Relaxed point defects in ZnMgS2 (Pna21)

Each is one defect in a periodic cell, named by the atoms that it adds and removes. Nearby atoms may have rearranged, and its site needn't be the most stable one. Unless it was free, the lattice is the bulk crystal's, which may come from another functional.

One S vacancy (Mg16S31Zn16, charge +2), relaxed in r2SCAN:
63
Lattice="-6.775 -7.8422 6.3614 6.775 -7.8422 6.3614 -6.775 7.8422 6.3614" pbc="T T T"
S 0.625 -2.878 2.433
Zn -0.826 -1.454 3.398
S -3.871 -2.98 5.529
S -3.961 -6.808 5.605
S 2.76 -6.815 5.633
S -0.608 -4.948 5.615
S -0.508 -0.926 5.568
S -4.003 1.035 5.638
Zn -2.823 -4.88 6.341
Zn 3.899 -4.929 6.343
Mg -6.165 -2.923 6.321
Zn -6.237 0.988 6.345
Mg -6.172 4.863 6.327
Zn 0.535 -6.855 6.371
Mg 0.606 -2.971 6.367
Mg -2.824 -0.955 6.394
Zn -2.87 2.92 6.407
S 0.477 -6.907 8.708
S 3.849 -4.875 8.69
S -2.888 -4.825 8.691
S -6.253 0.932 8.679
S -2.911 2.995 8.73
S 0.624 -10.728 8.815
S -2.76 -8.923 8.777
S 3.972 -8.861 8.79
S -6.118 -2.855 8.776
S 0.613 -2.857 8.798
S -2.783 -1.029 8.826
Zn -0.519 -8.843 9.545
Mg -0.565 -4.85 9.508
Zn -0.573 -0.992 9.522
Mg -3.986 0.968 9.548
Mg -7.334 2.914 9.53
Zn -3.926 -10.788 9.594
Zn 2.823 -10.794 9.556
Mg 2.754 -6.874 9.571
Zn -3.913 -2.921 9.592
Zn -7.277 -0.941 9.55
Mg -3.419 -6.873 9.749
Mg -7.66 -4.357 9.755
S -3.886 -10.834 11.906
S -0.522 -8.763 11.88
S -10.657 -3.016 11.879
S -3.883 -3.006 11.909
S -0.509 -0.951 11.89
S -7.267 -0.937 11.888
Zn 0.567 -14.667 12.043
S -0.631 -12.766 11.981
S -7.386 -4.952 12.042
S -0.625 -4.958 11.959
S -3.995 -6.821 12.053
Mg -6.159 -2.929 12.749
Mg -9.561 -0.999 12.684
Mg -2.813 -0.965 12.69
Mg -2.78 -8.847 12.769
Zn -6.22 -6.844 12.761
Zn -2.819 -4.887 12.765
S -6.259 -6.9 15.114
S -2.852 -4.826 15.088
S -2.739 -8.911 15.199
Mg -3.915 -6.875 15.849
Zn -3.97 -10.777 15.902
Mg -7.395 -4.854 15.863

One S vacancy (Mg16S31Zn16, charge -2), relaxed in r2SCAN:
63
Lattice="-6.775 -7.8422 6.3614 6.775 -7.8422 6.3614 -6.775 7.8422 6.3614" pbc="T T T"
S 0.608 -2.874 2.454
S -2.638 -0.999 2.498
Zn -0.089 -0.534 3.346
S -3.929 -3.009 5.531
S -3.962 -6.809 5.6
S 2.771 -6.825 5.63
S -0.614 -4.966 5.643
S -4.023 1.01 5.613
S -0.562 -1.005 5.722
Zn 3.934 -4.886 6.334
Zn -2.791 2.903 6.288
Zn 0.545 -6.873 6.368
Zn -2.857 -4.931 6.396
Mg -6.229 -2.974 6.371
Mg 0.57 -2.977 6.438
Mg -2.843 -1.003 6.41
Zn -6.249 1.005 6.371
Mg -6.199 4.968 6.373
Zn -6.055 -6.328 6.905
S -2.878 2.968 8.643
S 0.633 -10.684 8.725
S 0.5 -6.91 8.72
S -2.971 -4.948 8.749
S 3.978 -4.903 8.686
S -6.283 0.917 8.727
S -2.843 -8.856 8.799
S -6.196 -2.942 8.83
S 0.618 -2.926 8.891
S -2.769 -1.057 8.867
Mg -7.146 -5.318 9.238
Mg -4.475 -6.983 9.362
Zn -3.965 -10.808 9.504
Zn 2.894 -10.699 9.524
Zn -0.596 -8.83 9.52
Mg 2.831 -6.912 9.505
Zn -3.957 -2.975 9.545
Zn -7.337 -1.032 9.531
Mg -3.971 0.961 9.54
Mg -7.359 2.991 9.534
Mg -0.663 -4.92 9.557
Zn -0.515 -0.961 9.683
S -0.702 -12.673 11.83
S -7.356 -5.021 11.847
S -3.945 -10.834 11.88
S -0.518 -8.755 11.88
S -4.035 -6.791 11.913
S -10.654 -3.012 11.885
S -3.86 -2.965 11.904
S -7.288 -0.944 11.882
S -0.617 -4.927 12.007
S -0.418 -0.79 11.995
Mg -2.841 -8.792 12.644
Mg -6.187 -3.001 12.621
Zn -6.245 -6.911 12.735
Zn -2.871 -4.931 12.715
Mg -9.587 -0.965 12.707
Mg -2.702 -0.951 12.774
S -2.79 -8.894 15.117
S -6.259 -6.907 15.081
S -2.89 -4.843 15.071
Mg -7.351 -4.851 15.805
Zn -3.879 -10.836 15.904
Mg -3.971 -6.874 15.905

One S vacancy (Mg40S79Zn40), relaxed in r2SCAN:
159
Lattice="0 15.6845 0 6.775 7.8422 -12.7227 -13.5501 7.8422 -6.3614" pbc="T T T"
S -6.283 16.651 -16.713
S -3.041 18.771 -16.719
S -6.258 24.354 -16.728
S -2.884 26.533 -16.737
S -2.789 14.663 -16.633
S -2.862 22.461 -16.637
S -6.172 28.467 -16.629
Zn -4.378 20.687 -15.994
Zn -6.974 22.164 -16.004
Zn -3.942 12.754 -15.888
Zn -7.325 14.701 -15.891
Zn -0.555 14.709 -15.891
Mg -3.984 16.673 -15.906
Mg -7.307 18.721 -15.898
Mg -0.706 18.676 -15.917
Zn -0.613 22.518 -15.902
Mg -3.973 24.508 -15.919
Mg -7.347 26.409 -15.915
Mg -0.592 26.483 -15.907
S -3.952 20.531 -13.618
S 2.875 20.529 -13.553
S -7.23 22.536 -13.623
S -0.523 22.592 -13.556
S -0.61 10.733 -13.453
S -3.895 12.693 -13.545
S 2.891 12.69 -13.54
S -7.283 14.748 -13.548
S -0.508 14.75 -13.546
S -4.006 16.712 -13.454
S -7.372 18.591 -13.463
S -0.633 18.569 -13.461
S -3.996 24.564 -13.464
S -7.387 26.389 -13.459
S 2.778 16.704 -13.444
S 2.781 24.567 -13.447
Mg -9.521 22.539 -12.768
Mg -2.829 22.532 -12.758
Zn -2.842 10.776 -12.716
Zn 3.944 10.782 -12.7
Mg -6.191 12.716 -12.727
Mg 0.595 12.733 -12.72
Mg -9.576 14.705 -12.72
Mg -2.8 14.713 -12.718
Mg 3.99 14.703 -12.694
Zn -6.233 16.665 -12.722
Zn 0.541 16.669 -12.718
Zn -9.616 18.626 -12.726
Zn -2.87 18.64 -12.74
Zn 3.927 18.615 -12.712
Mg -6.175 20.576 -12.66
Mg 0.577 20.57 -12.733
Mg 3.968 22.55 -12.724
Zn -6.231 24.469 -12.747
Zn 0.538 24.506 -12.721
Zn -9.617 26.453 -12.715
S 0.524 8.772 -10.372
S -9.665 10.837 -10.363
S -2.876 10.833 -10.368
S 3.949 10.838 -10.354
S -6.269 16.613 -10.373
S 0.564 16.591 -10.369
S -9.65 18.676 -10.379
S -2.868 18.674 -10.385
S 3.906 18.652 -10.368
S -6.273 24.444 -10.389
S 4 6.795 -10.274
S -6.165 12.79 -10.27
S 0.641 12.795 -10.268
S -9.556 14.644 -10.265
S 4.172 14.57 -10.256
S -2.762 14.65 -10.264
S 0.62 20.631 -10.278
S -9.536 22.486 -10.3
S -2.77 22.487 -10.292
S -6.146 20.63 -10.225
Mg -3.977 8.804 -9.554
Mg 2.889 16.578 -9.557
Mg -10.754 16.658 -9.554
Mg -0.563 18.612 -9.555
Mg -10.748 24.485 -9.558
Mg 2.823 8.812 -9.542
Mg -7.369 10.78 -9.543
Mg -0.578 10.792 -9.545
Zn -10.725 12.748 -9.516
Zn -3.933 12.747 -9.53
Zn 2.877 12.759 -9.541
Zn -7.323 14.697 -9.534
Zn -0.527 14.7 -9.526
Mg -3.971 16.66 -9.544
Mg -7.365 18.627 -9.529
Zn -10.703 20.592 -9.542
Zn -3.902 20.584 -9.514
Zn 2.849 20.567 -9.532
Zn -7.32 22.541 -9.525
Zn -0.539 22.538 -9.54
S 2.884 4.841 -7.188
S -0.506 6.908 -7.193
S -10.691 12.706 -7.161
S -3.901 12.693 -7.185
S 2.88 12.691 -7.193
S -7.283 14.758 -7.19
S -0.506 14.754 -7.179
S -10.67 20.544 -7.196
S -3.873 20.532 -7.169
S -7.28 22.6 -7.182
S -10.782 8.873 -7.099
S -4.015 8.872 -7.094
S 2.779 8.873 -7.089
S -7.418 10.733 -7.083
S -0.616 10.729 -7.09
S -10.771 16.729 -7.106
S -4 16.727 -7.084
S 2.793 16.697 -7.098
S -7.385 18.575 -7.082
S -0.602 18.561 -7.099
Mg 0.589 4.884 -6.365
Zn 0.543 8.823 -6.356
Zn -2.85 10.776 -6.357
Mg -6.198 12.732 -6.362
Mg 0.591 12.734 -6.36
Mg -9.574 14.73 -6.356
Mg -2.802 14.714 -6.361
Zn -9.62 18.628 -6.36
Mg -12.963 20.582 -6.363
Mg -6.175 20.579 -6.362
Mg -9.573 22.559 -6.362
Mg -2.793 6.879 -6.347
Zn -13 8.836 -6.339
Zn -6.245 8.839 -6.342
Zn -9.649 10.776 -6.324
Zn -12.991 16.676 -6.334
Zn -6.231 16.668 -6.347
Zn 0.562 16.665 -6.349
Zn -2.819 18.617 -6.329
Mg -12.924 12.802 -6.203
S -6.321 8.811 -3.996
S 0.499 8.769 -4.006
S -2.893 10.83 -4.008
S -6.301 16.596 -4.001
S 0.498 16.628 -3.995
S -2.868 18.668 -3.979
S -6.159 4.965 -3.907
S 0.606 4.955 -3.913
S -2.777 6.82 -3.891
S -6.194 12.791 -3.912
S 0.608 12.8 -3.905
S -2.785 14.645 -3.907
Zn -3.928 4.907 -3.163
Zn -0.539 6.851 -3.152
Mg -4.012 8.822 -3.176
Mg -0.597 10.791 -3.18
Zn -3.956 12.742 -3.176
Zn -0.552 14.705 -3.168
Mg -3.997 16.647 -3.18
Mg -0.575 2.969 -3.121
S -0.487 6.904 -0.797
S -0.509 14.773 -0.818
S -0.612 10.725 -0.722
S -0.568 2.957 -0.64

One S vacancy (Mg40S79Zn40, charge -1, atomic moments summing to 0.5 μB), relaxed in r2SCAN:
159
Lattice="0 15.6845 0 6.775 7.8422 -12.7227 -13.5501 7.8422 -6.3614" pbc="T T T"
Mg -6.083 20.64 -18.631
S -6.299 16.743 -16.679
S -2.826 18.614 -16.748
S -6.317 24.293 -16.702
S -2.913 26.486 -16.725
S -2.784 14.632 -16.633
S -2.825 22.422 -16.638
S -6.185 28.483 -16.615
Zn -4.299 20.463 -16.188
Mg -7.222 19.031 -15.966
Zn -7.295 22.062 -16.043
Zn -3.947 12.731 -15.895
Zn -0.552 14.696 -15.892
Zn -7.302 14.768 -15.894
Mg -3.985 16.661 -15.918
Mg -0.575 18.625 -15.898
Zn -0.603 22.519 -15.908
Mg -4.016 24.426 -15.93
Mg -7.341 26.388 -15.924
Mg -0.612 26.463 -15.908
S -3.954 20.517 -13.69
S -7.272 22.564 -13.614
S -0.511 22.596 -13.555
S -0.618 10.729 -13.452
S -3.891 12.686 -13.546
S 2.885 12.694 -13.536
S -7.279 14.773 -13.544
S -0.504 14.756 -13.545
S -3.999 16.711 -13.455
S -7.371 18.615 -13.5
S 2.891 20.544 -13.544
S -4.003 24.546 -13.465
S -7.388 26.405 -13.459
S 2.782 16.72 -13.45
S -0.621 18.581 -13.444
S 2.79 24.581 -13.437
Zn -2.889 18.666 -12.765
Mg -2.837 22.495 -12.794
Mg -9.539 22.554 -12.763
Zn -6.247 24.468 -12.751
Zn -2.854 10.758 -12.717
Zn 3.966 10.799 -12.663
Mg -6.193 12.734 -12.74
Mg 0.592 12.733 -12.717
Mg -9.569 14.721 -12.716
Mg -2.802 14.715 -12.724
Mg 3.995 14.71 -12.691
Zn -6.236 16.712 -12.741
Zn 0.546 16.678 -12.714
Zn -9.592 18.642 -12.741
Zn 3.938 18.621 -12.704
Mg -6.174 20.598 -12.712
Mg 0.59 20.58 -12.724
Mg 3.982 22.57 -12.712
Zn 0.545 24.508 -12.714
Zn -9.612 26.469 -12.71
S 0.531 8.779 -10.363
S -9.658 10.84 -10.36
S -2.888 10.826 -10.365
S -6.277 16.626 -10.381
S 0.481 16.626 -10.367
S -9.656 18.68 -10.383
S -2.896 18.691 -10.397
S 3.898 18.682 -10.36
S -6.274 24.447 -10.387
S 4.01 6.829 -10.263
S 3.948 10.877 -10.331
S -6.164 12.801 -10.282
S 0.58 12.793 -10.264
S -9.555 14.647 -10.26
S -2.784 14.654 -10.266
S 3.913 14.679 -10.266
S -6.159 20.646 -10.252
S 0.625 20.645 -10.267
S -9.554 22.495 -10.291
S -2.769 22.483 -10.31
Mg -3.98 8.793 -9.562
Mg -7.359 10.788 -9.558
Mg -3.982 16.671 -9.552
Mg -0.607 18.65 -9.554
Mg 2.843 8.857 -9.538
Mg -0.595 10.783 -9.536
Zn -10.715 12.746 -9.482
Zn -3.938 12.746 -9.531
Zn 2.824 12.767 -9.543
Zn -7.323 14.707 -9.538
Zn -0.552 14.707 -9.521
Mg -10.75 16.659 -9.54
Mg 2.776 16.674 -9.528
Mg -7.368 18.642 -9.545
Zn -10.705 20.594 -9.535
Zn -3.927 20.597 -9.524
Zn 2.862 20.604 -9.527
Zn -7.332 22.547 -9.533
Zn -0.542 22.55 -9.542
Mg -10.753 24.498 -9.544
S 2.885 4.86 -7.184
S -0.502 6.918 -7.192
S -3.892 12.695 -7.184
S 2.865 12.699 -7.185
S -7.274 14.756 -7.195
S -0.507 14.769 -7.169
S -10.668 20.533 -7.188
S -3.882 20.539 -7.172
S -7.283 22.597 -7.186
S -10.781 8.873 -7.096
S -3.99 8.865 -7.099
S 2.781 8.885 -7.08
S -7.375 10.725 -7.11
S -0.61 10.727 -7.078
S -10.693 12.689 -7.147
S -10.779 16.711 -7.093
S -3.997 16.734 -7.088
S 2.766 16.727 -7.068
S -7.392 18.573 -7.089
S -0.612 18.584 -7.098
Mg 0.594 4.898 -6.352
Zn -6.226 8.827 -6.355
Zn -2.843 10.776 -6.352
Mg -6.191 12.73 -6.361
Mg 0.587 12.741 -6.351
Mg -2.802 14.722 -6.355
Mg -6.185 20.577 -6.362
Mg -9.58 22.562 -6.361
Mg -2.783 6.872 -6.335
Zn 0.555 8.825 -6.334
Zn -13.001 8.881 -6.292
Zn -9.609 10.772 -6.343
Mg -9.569 14.704 -6.346
Zn -13.003 16.642 -6.295
Zn -6.232 16.669 -6.349
Zn 0.54 16.69 -6.324
Zn -9.629 18.609 -6.348
Zn -2.824 18.626 -6.32
Mg -12.963 20.588 -6.347
S -6.247 8.755 -4.009
S 0.498 8.759 -3.983
S -2.874 10.832 -4.003
S -6.277 16.6 -4.002
S 0.489 16.65 -3.976
S -2.851 18.677 -3.971
S -6.165 4.941 -3.908
S 0.625 4.956 -3.905
S -2.746 6.798 -3.879
S -6.155 12.794 -3.911
S 0.604 12.808 -3.893
S -2.77 14.657 -3.899
Zn -3.932 4.901 -3.151
Mg -3.961 8.803 -3.173
Mg -0.582 10.79 -3.16
Zn -3.932 12.75 -3.167
Mg -3.982 16.661 -3.167
Mg -0.564 2.996 -3.063
Zn -0.516 6.829 -3.086
Zn -0.54 14.721 -3.144
S -0.493 14.791 -0.796
S -0.458 6.846 -0.743
S -0.6 10.722 -0.706
S -0.55 3.003 -0.597

One S vacancy (Mg40S79Zn40, charge +1, atomic moments summing to 0.3 μB), relaxed in r2SCAN:
159
Lattice="0 15.6845 0 6.775 7.8422 -12.7227 -13.5501 7.8422 -6.3614" pbc="T T T"
S -6.281 16.674 -16.726
S -2.919 18.669 -16.724
S -6.264 24.405 -16.722
S -2.904 26.512 -16.719
S -2.786 14.656 -16.623
S -2.8 22.498 -16.627
S -6.169 28.496 -16.626
Zn -3.942 12.751 -15.885
Zn -7.317 14.727 -15.886
Zn -0.556 14.703 -15.882
Mg -3.998 16.638 -15.875
Mg -0.594 18.632 -15.892
Mg -7.335 18.72 -15.895
Zn -0.545 22.536 -15.874
Mg -3.983 24.505 -15.864
Mg -7.354 26.473 -15.904
Mg -0.606 26.476 -15.895
Zn -3.741 20.584 -15.778
Zn -7.379 22.584 -15.821
S -3.891 12.689 -13.546
S 2.872 12.696 -13.548
S -7.267 14.766 -13.545
S -0.51 14.765 -13.54
S -7.379 18.586 -13.462
S -3.901 20.537 -13.497
S 2.88 20.537 -13.538
S -7.273 22.587 -13.519
S -0.51 22.594 -13.534
S -7.38 26.409 -13.451
S -0.617 10.725 -13.444
S -3.996 16.728 -13.432
S 2.761 16.727 -13.434
S -0.622 18.584 -13.444
S -3.998 24.553 -13.425
S 2.767 24.56 -13.43
Zn -2.842 10.781 -12.702
Zn 3.904 10.789 -12.71
Mg -6.182 12.736 -12.72
Mg 0.573 12.736 -12.722
Mg -9.56 14.727 -12.738
Mg -2.801 14.71 -12.715
Mg 3.939 14.714 -12.717
Zn -6.225 16.677 -12.703
Zn 0.529 16.682 -12.696
Zn -9.615 18.627 -12.712
Zn -2.829 18.607 -12.669
Zn 3.926 18.627 -12.695
Mg -6.199 20.568 -12.677
Mg 0.593 20.578 -12.699
Mg -9.585 22.553 -12.703
Mg -2.783 22.571 -12.674
Mg 3.974 22.554 -12.706
Zn -6.221 24.522 -12.688
Zn 0.537 24.512 -12.693
Zn -9.609 26.462 -12.719
S -9.64 10.818 -10.37
S -2.884 10.837 -10.361
S 3.934 10.861 -10.37
S -6.266 16.625 -10.363
S 0.506 16.617 -10.35
S -9.645 18.68 -10.367
S -6.262 24.449 -10.354
S 4.007 6.811 -10.253
S 0.521 8.774 -10.348
S -6.165 12.797 -10.267
S 0.615 12.798 -10.27
S -2.775 14.647 -10.266
S 4.007 14.627 -10.269
S -9.532 14.673 -10.281
S -2.865 18.675 -10.335
S 3.901 18.676 -10.349
S -9.541 22.487 -10.258
S -6.146 20.64 -10.243
S 0.63 20.636 -10.247
S -2.75 22.496 -10.232
Mg -3.968 8.816 -9.527
Mg 2.822 8.829 -9.542
Mg -7.345 10.788 -9.53
Mg -0.591 10.793 -9.538
Zn -3.934 12.749 -9.522
Zn 2.826 12.734 -9.518
Zn -10.584 12.753 -9.542
Zn -7.3 14.707 -9.523
Zn -0.55 14.699 -9.525
Mg -10.743 16.67 -9.541
Mg -3.972 16.65 -9.532
Mg 2.799 16.656 -9.539
Mg -7.359 18.638 -9.52
Mg -0.571 18.643 -9.498
Zn -10.708 20.586 -9.523
Zn -3.912 20.592 -9.507
Zn 2.851 20.593 -9.501
Zn -7.315 22.541 -9.509
Zn -0.513 22.537 -9.497
Mg -10.74 24.486 -9.536
Mg -12.965 12.733 -7.307
S -10.591 12.7 -7.187
S -3.891 12.694 -7.178
S 2.882 12.695 -7.181
S -7.276 14.76 -7.18
S -0.502 14.754 -7.183
S -10.667 20.535 -7.181
S -3.892 20.536 -7.17
S -7.279 22.6 -7.173
S 2.874 4.854 -7.148
S -0.483 6.893 -7.143
S -10.772 8.881 -7.084
S -3.999 8.881 -7.078
S 2.782 8.887 -7.091
S -7.382 10.729 -7.075
S -0.612 10.727 -7.086
S -10.775 16.725 -7.088
S -3.999 16.718 -7.082
S 2.782 16.716 -7.088
S -7.389 18.573 -7.073
S -0.598 18.593 -7.034
Mg -2.796 6.878 -6.367
Zn 0.552 8.833 -6.358
Mg -6.179 12.738 -6.353
Mg 0.586 12.731 -6.355
Mg -9.558 14.747 -6.358
Mg -2.796 14.714 -6.353
Zn 0.55 16.662 -6.357
Zn -2.85 18.618 -6.351
Mg -12.958 20.585 -6.354
Mg -9.57 22.552 -6.352
Mg 0.603 4.893 -6.265
Zn -12.99 8.823 -6.347
Zn -6.221 8.825 -6.339
Zn -9.598 10.755 -6.35
Zn -2.839 10.781 -6.345
Zn -12.985 16.694 -6.342
Zn -6.223 16.673 -6.342
Zn -9.615 18.631 -6.339
Mg -6.187 20.579 -6.346
S -6.285 8.777 -3.997
S 0.516 8.789 -4.009
S -2.886 10.834 -3.997
S -6.295 16.605 -3.998
S 0.525 16.573 -4.012
S -2.928 18.666 -4.006
S -6.177 4.956 -3.893
S -2.799 6.814 -3.913
S -6.174 12.794 -3.9
S 0.614 12.792 -3.901
S -2.781 14.652 -3.899
S 0.609 4.939 -3.728
Mg -0.654 2.841 -3.23
Zn -3.951 4.908 -3.167
Zn -0.606 6.952 -3.183
Mg -3.996 8.826 -3.165
Mg -0.597 10.802 -3.164
Zn -3.938 12.747 -3.159
Zn -0.554 14.68 -3.155
Mg -4.007 16.639 -3.161
S -0.643 2.85 -0.76
S -0.549 6.978 -0.828
S -0.505 14.763 -0.81
S -0.613 10.733 -0.705
